Relaxed structures: Fm-3m ZrO2(111) on F-43m BP(111)B

3 cells of ZrO2(111) on 4 of BP(111)B, with [11-2] along [10-1]; the film is strained by +2.9% and +2.9% in the plane and −2.7% along its normal. The learned potential PET-MAD placed the film on the substrate, for up to three pairs of terminations. DFT then relaxed up to 6 Å on each side of the interface, with the rest of the substrate held and the rest of the film rigid, and the same atoms of each slab alone.

The interface (36 B, 42 O, 36 P and 21 Zr atoms), relaxed in r2SCAN+rVV10:
135
Lattice="6.4021 0 0 -3.201 5.5444 0 0 0 57.6" pbc="T T F"
P 1.612 4.647 6.932
B 4.804 0.757 8.329
B 0.177 3.83 8.326
B 3.059 3.818 8.318
B 1.6 0.954 8.619
P -0.013 1.893 8.81
P 3.226 1.886 8.813
P -1.586 4.637 8.795
P 1.617 4.649 9.316
B -0.015 1.879 10.914
B 3.204 1.881 10.915
B -1.616 4.62 10.883
B 1.603 4.63 11.172
P 0.017 0.033 11.618
P 3.171 0.026 11.602
P -1.609 2.798 11.577
P 1.598 2.768 11.625
B 0 0 13.575
B 3.201 0 13.575
B -1.6 2.772 13.575
B 1.601 2.772 13.575
P 1.601 0.924 14.228
P 4.802 0.924 14.228
P 0 3.696 14.228
P 3.201 3.696 14.228
B 1.601 0.924 16.188
B 4.802 0.924 16.188
B 0 3.696 16.188
B 3.201 3.696 16.188
P 0 1.848 16.842
P 3.201 1.848 16.842
P -1.601 4.62 16.842
P 1.601 4.62 16.842
B 0 1.848 18.802
B 3.201 1.848 18.802
B -1.601 4.62 18.802
B 1.601 4.62 18.802
P 0 0 19.455
P 3.201 0 19.455
P -1.6 2.772 19.455
P 1.601 2.772 19.455
B 0 0 21.416
B 3.201 0 21.416
B -1.601 2.772 21.416
B 1.601 2.772 21.416
P 1.601 0.924 22.069
P 4.802 0.924 22.069
P 0 3.696 22.069
P 3.201 3.696 22.069
B 1.601 0.924 24.029
B 4.802 0.924 24.029
B 0 3.696 24.029
B 3.201 3.696 24.029
P 0 1.848 24.683
P 3.201 1.848 24.683
P -1.601 4.62 24.683
P 1.601 4.62 24.683
B 3.202 1.843 26.555
B -0.004 1.851 26.672
B -1.593 4.628 26.691
B 1.604 4.613 26.695
P 0.001 0.013 27.309
P 3.215 0.047 27.327
P 1.634 2.729 27.317
P 4.763 2.753 27.298
B 0.002 0.042 29.241
B 3.226 0.722 29.182
B 2.175 2.365 29.19
B 4.237 2.424 29.159
P 3.175 3.794 29.922
P 1.561 0.791 30.174
P 4.903 0.927 30.161
O 3.138 3.996 31.505
O -0.183 3.338 32.105
O 3.042 1.494 32.644
Zr 1.762 3.115 32.821
Zr -1.022 5.161 32.811
Zr 5.051 1.72 32.88
O 0.656 1.208 33.412
O 1.161 5.09 33.423
O 4.233 3.506 33.692
O 1.87 3.142 34.909
O -1.018 5.352 34.91
O 5.115 1.438 35.041
Zr 0.896 1.378 35.647
Zr 0.932 5.111 35.632
Zr 4.085 3.196 35.73
O 3.08 5.075 36.296
O 3.034 1.493 36.43
O -0.197 3.318 36.352
O 0.911 1.439 37.831
O 4.112 3.287 37.831
O 0.911 5.135 37.831
Zr 3.046 1.44 38.523
Zr -0.155 3.288 38.523
Zr 3.046 5.136 38.523
O 5.18 1.438 39.215
O 1.978 3.287 39.215
O -1.222 5.135 39.215
O 3.045 1.439 40.684
O -0.156 3.287 40.684
O 3.045 5.135 40.684
Zr 5.18 1.44 41.376
Zr 1.979 3.288 41.376
Zr -1.222 5.136 41.376
O 0.911 1.438 42.068
O 4.112 3.287 42.068
O 0.911 5.135 42.068
O 5.179 1.439 43.537
O 1.978 3.287 43.537
O -1.223 5.135 43.537
Zr 0.912 1.44 44.229
Zr 4.113 3.288 44.229
Zr 0.912 5.136 44.229
O 3.046 1.438 44.921
O -0.155 3.287 44.921
O 3.046 5.135 44.921
O 0.913 1.437 46.395
O 4.114 3.285 46.395
O 0.912 5.133 46.395
Zr 3.037 1.44 47.083
Zr -0.164 3.288 47.083
Zr 3.037 5.136 47.083
O 5.182 1.437 47.787
O 1.981 3.285 47.787
O -1.22 5.133 47.787
O 3.047 1.438 49.186
O -0.155 3.286 49.186
O 3.047 5.134 49.186
Zr 5.176 1.43 49.882
Zr 1.975 3.278 49.882
Zr -1.226 5.126 49.882
O 0.914 1.44 50.614
O 4.115 3.288 50.614
O 0.914 5.136 50.614

The strained slab of Fm-3m ZrO2(111) alone (42 O and 21 Zr atoms), relaxed in r2SCAN+rVV10:
63
Lattice="6.4021 0 0 -3.201 5.5444 0 0 0 32" pbc="T T F"
O -0.573 3.284 6.661
O 3.119 1.362 6.948
O 3.113 5.203 6.949
Zr 5.219 1.498 7.532
Zr -1.186 5.077 7.538
Zr 2.164 3.285 7.757
O 0.889 1.689 8.276
O 0.882 4.87 8.283
O 4.101 3.285 8.404
O 5.182 1.338 9.646
O -1.224 5.232 9.65
O 2.047 3.281 9.853
Zr 0.902 1.425 10.388
Zr 0.904 5.141 10.389
Zr 4.12 3.282 10.494
O 3.105 1.419 11.132
O -0.187 3.284 11.077
O 3.101 5.146 11.131
O 0.932 1.434 12.591
O 4.133 3.283 12.591
O 0.932 5.131 12.591
Zr 3.067 1.435 13.283
Zr -0.134 3.284 13.283
Zr 3.067 5.132 13.283
O 5.201 1.434 13.975
O 2 3.282 13.975
O -1.201 5.13 13.975
O 3.066 1.434 15.444
O -0.135 3.283 15.444
O 3.066 5.131 15.444
Zr 5.201 1.435 16.136
Zr 2 3.284 16.136
Zr -1.201 5.132 16.136
O 0.933 1.434 16.828
O 4.134 3.282 16.828
O 0.933 5.13 16.828
O 5.2 1.434 18.297
O 1.999 3.283 18.297
O -1.202 5.131 18.297
Zr 0.933 1.435 18.989
Zr 4.134 3.284 18.989
Zr 0.933 5.132 18.989
O 3.067 1.434 19.681
O -0.134 3.282 19.681
O 3.067 5.13 19.681
O 0.934 1.433 21.155
O 4.135 3.281 21.155
O 0.934 5.129 21.155
Zr 3.058 1.436 21.842
Zr -0.143 3.284 21.842
Zr 3.058 5.132 21.842
O 5.203 1.432 22.547
O 2.002 3.281 22.547
O -1.199 5.129 22.547
O 3.068 1.434 23.946
O -0.133 3.282 23.946
O 3.068 5.13 23.946
Zr 5.197 1.426 24.642
Zr 1.996 3.274 24.642
Zr -1.205 5.122 24.642
O 0.935 1.435 25.373
O 4.136 3.284 25.373
O 0.935 5.132 25.373

The interface (36 B, 42 O, 36 P and 21 Zr atoms), relaxed in r2SCAN+rVV10:
135
Lattice="6.4021 0 0 -3.201 5.5444 0 0 0 56" pbc="T T F"
B 0.001 0.061 6.747
B -1.555 2.751 6.746
B 1.553 2.755 6.746
P 1.666 0.895 6.925
P 4.736 0.891 6.926
P -0.001 3.779 6.922
P 3.201 3.703 6.977
B 1.612 0.921 8.965
B 4.798 0.921 8.966
B 0.004 3.706 8.964
B 3.204 3.699 9.018
P 0.004 1.849 9.61
P 3.204 1.844 9.626
P -1.592 4.624 9.625
P 1.598 4.625 9.626
B 0 1.848 11.583
B 3.201 1.848 11.583
B -1.601 4.62 11.583
B 1.601 4.62 11.583
P 0 0 12.236
P 3.201 0 12.236
P -1.601 2.772 12.236
P 1.601 2.772 12.236
B 0 0 14.197
B 3.201 0 14.197
B -1.6 2.772 14.197
B 1.601 2.772 14.197
P 1.601 0.924 14.85
P 4.802 0.924 14.85
P 0 3.696 14.85
P 3.201 3.696 14.85
B 1.601 0.924 16.81
B 4.802 0.924 16.81
B 0 3.696 16.81
B 3.201 3.696 16.81
P 0 1.848 17.464
P 3.201 1.848 17.464
P -1.601 4.62 17.464
P 1.601 4.62 17.464
B 0 1.848 19.424
B 3.201 1.848 19.424
B -1.601 4.62 19.424
B 1.601 4.62 19.424
P 0 0 20.077
P 3.201 0 20.077
P -1.6 2.772 20.077
P 1.601 2.772 20.077
B 0 0 22.038
B 3.201 0 22.038
B -1.601 2.772 22.038
B 1.601 2.772 22.038
P 1.601 0.924 22.691
P 4.802 0.924 22.691
P 0 3.696 22.691
P 3.201 3.696 22.691
B 4.792 0.904 24.648
B 0.011 3.702 24.642
B 1.614 0.917 24.653
B 3.208 3.692 24.682
P -0.013 1.846 25.214
P 3.217 1.842 25.33
P -1.578 4.609 25.317
P 1.6 4.608 25.384
B -0.052 1.87 27.096
B 3.232 1.833 27.299
B -1.543 4.615 27.279
B 1.542 4.625 27.472
P 0.056 0.025 27.838
P 1.564 2.659 27.889
P -1.557 2.768 28.017
P 3.149 0.056 28.106
B 0.706 1.341 29.137
O 0.446 1.389 30.439
O 3.201 2.581 30.563
Zr -1.229 2.689 31.047
O 0.171 4.214 30.953
Zr 2.485 0.645 31.317
Zr 2.141 4.122 31.524
O 4.605 0.75 31.8
O -2.195 4.585 31.862
O 1.619 2.344 32.379
O -0.973 2.639 33.321
O 2.624 0.318 33.39
O 2.198 4.485 33.578
Zr 4.526 0.853 34.097
Zr -1.907 4.415 34.165
Zr 1.169 2.654 34.3
O 0.255 0.761 34.808
O 3.352 2.525 34.853
O 0.077 4.234 35.004
O 4.453 0.687 36.368
O 1.252 2.535 36.368
O -1.95 4.383 36.368
Zr 0.185 0.688 37.06
Zr 3.386 2.536 37.06
Zr 0.185 4.384 37.06
O 2.319 0.687 37.753
O -0.882 2.535 37.753
O 2.319 4.383 37.753
O 0.185 0.687 39.221
O 3.385 2.535 39.221
O 0.184 4.383 39.221
Zr 2.319 0.688 39.913
Zr -0.882 2.536 39.913
Zr 2.319 4.384 39.913
O 4.453 0.687 40.606
O 1.252 2.535 40.606
O -1.949 4.383 40.606
O 2.318 0.687 42.074
O -0.882 2.535 42.074
O 2.318 4.383 42.074
Zr 4.453 0.688 42.766
Zr 1.252 2.536 42.766
Zr -1.949 4.384 42.766
O 0.185 0.687 43.459
O 3.386 2.535 43.459
O 0.185 4.383 43.459
O 4.454 0.685 44.932
O 1.253 2.533 44.932
O -1.948 4.381 44.932
Zr 0.176 0.688 45.62
Zr 3.377 2.536 45.62
Zr 0.176 4.384 45.62
O 2.321 0.685 46.324
O -0.88 2.533 46.324
O 2.321 4.381 46.324
O 0.186 0.686 47.724
O 3.387 2.534 47.724
O 0.186 4.382 47.724
Zr 2.316 0.678 48.419
Zr -0.886 2.526 48.419
Zr 2.316 4.374 48.419
O 4.455 0.688 49.151
O 1.254 2.536 49.151
O -1.947 4.384 49.151
